Be2AgGaSe4 (I-42m)

This crystal was modelled from Be2CuGaSe4 (I-42m; itself a constructed crystal) by replacing Cu by Ag.

How was it computed?
HSE06: hybrid DFT (our DFT code), gave the structure
r2SCAN: meta-GGA DFT (our DFT code), relaxed for itself
MACE-MPA-0+D3(BJ): machine-learned potential, relaxed for itself

Computing times, on virtual CPUs of a shared AMD EPYC server
Method | k-points | One run
HSE06 (our DFT code) | 6×6×6 | 70 s on 6 CPUs
r2SCAN (our DFT code) | 6×6×6 | 56 s on 1 CPU
revTPSS (VASP) | 6×6×6 | not given
v2-sregTM (VASP) | 6×6×6 | not given
M06-2X (VASP) | 3×3×3 | not given
MACE-MPA-0+D3(BJ) | n/a | under 1 s on 1 CPU
One run is the wall time to compute the 8-atom cell from scratch, at fixed geometry with those k-points, plus any analysis of its bands, orbitals and charges, which differs between methods.

What does the calculation predict?
Property | Method and value
Band gap (eV) | HSE06 gives 2.65, r2SCAN gives 2.15
Formation energy (eV/atom) | HSE06 gives −0.692, r2SCAN gives −0.678, MACE-MPA-0+D3(BJ) gives −0.558
Volume per atom (Å³) | HSE06 gives 20.77, r2SCAN gives 20.79, MACE-MPA-0+D3(BJ) gives 20.47
Bulk modulus (GPa) | MACE-MPA-0+D3(BJ) gives 67

In HSE06 the gap is direct. M06-2X typically makes a semiconductor's gap 2.3 eV too wide. The hybrid M06-2X in the program VASP disagrees on the band gap, giving 5.38 eV. Local-orbital LDA in the program GPAW disagrees on the band gap, giving 1.40 eV.

What is known of its stability?
At 0 K, HSE06 finds no imaginary vibration at the zone centre.

Where are the atoms?
The crystal is tetragonal (I-42m). Its primitive cell in JSON:
{"lattice_angstrom": [[-2.7486, 2.7486, 5.4995], [2.7486, -2.7486, 5.4995], [2.7486, 2.7486, -5.4995]], "species": ["Be", "Be", "Ag", "Ga", "Se", "Se", "Se", "Se"], "fractional": [[0.25, 0.75, 0.5], [0.75, 0.25, 0.5], [0.0, 0.0, 0.0], [0.5, 0.5, 0.0], [0.879, 0.4056, 0.0], [0.5944, 0.5944, 0.4734], [0.4056, 0.879, 0.0], [0.121, 0.121, 0.5266]]}